Relaxed surfaces of InZr4N3 (P63/mmc)

Miller indices refer to the conventional cell with roughly a = 3.3 Å, c = 25.5 Å. A slab's termination, or an adsorbate's site, needn't be the most stable one. Unless it was free, the lattice is the bulk crystal's, which may come from another functional.

A (0001) slab with In beyond the crystal's formula (In3N6Zr8), relaxed in r2SCAN:
17
Lattice="3.2592 0 0 -1.6296 2.8225 0 0 0 40.5935" pbc="T T F"
In 1.63 0.941 7.477
Zr 0 0 9.998
N 0 1.882 11.288
Zr 1.63 0.941 12.547
N 0 0 13.898
Zr 0 1.882 15.267
N 1.63 0.941 16.537
Zr 0 0 17.805
In 0 1.882 20.297
Zr 0 0 22.789
N 1.63 0.941 24.056
Zr 0 1.882 25.326
N 0 0 26.695
Zr 1.63 0.941 28.047
N 0 1.882 29.306
Zr 0 0 30.595
In 1.63 0.941 33.116

A (0001) slab with N3Zr4 beyond the crystal's formula (In2N9Zr12), relaxed in r2SCAN:
23
Lattice="3.2592 0 0 -1.6296 2.8225 0 0 0 48.4093" pbc="T T F"
Zr 0 0 7.527
N 0 1.882 8.803
Zr 1.63 0.941 10.056
N 0 0 11.427
Zr 0 1.882 12.779
N 1.63 0.941 14.045
Zr 0 0 15.322
In 0 1.882 17.81
Zr 0 0 20.3
N 1.63 0.941 21.575
Zr 0 1.882 22.842
N 0 0 24.205
Zr 1.63 0.941 25.567
N 0 1.882 26.834
Zr 0 0 28.109
In 1.63 0.941 30.599
Zr 0 0 33.088
N 0 1.882 34.364
Zr 1.63 0.941 35.63
N 0 0 36.982
Zr 0 1.882 38.354
N 1.63 0.941 39.607
Zr 0 0 40.882
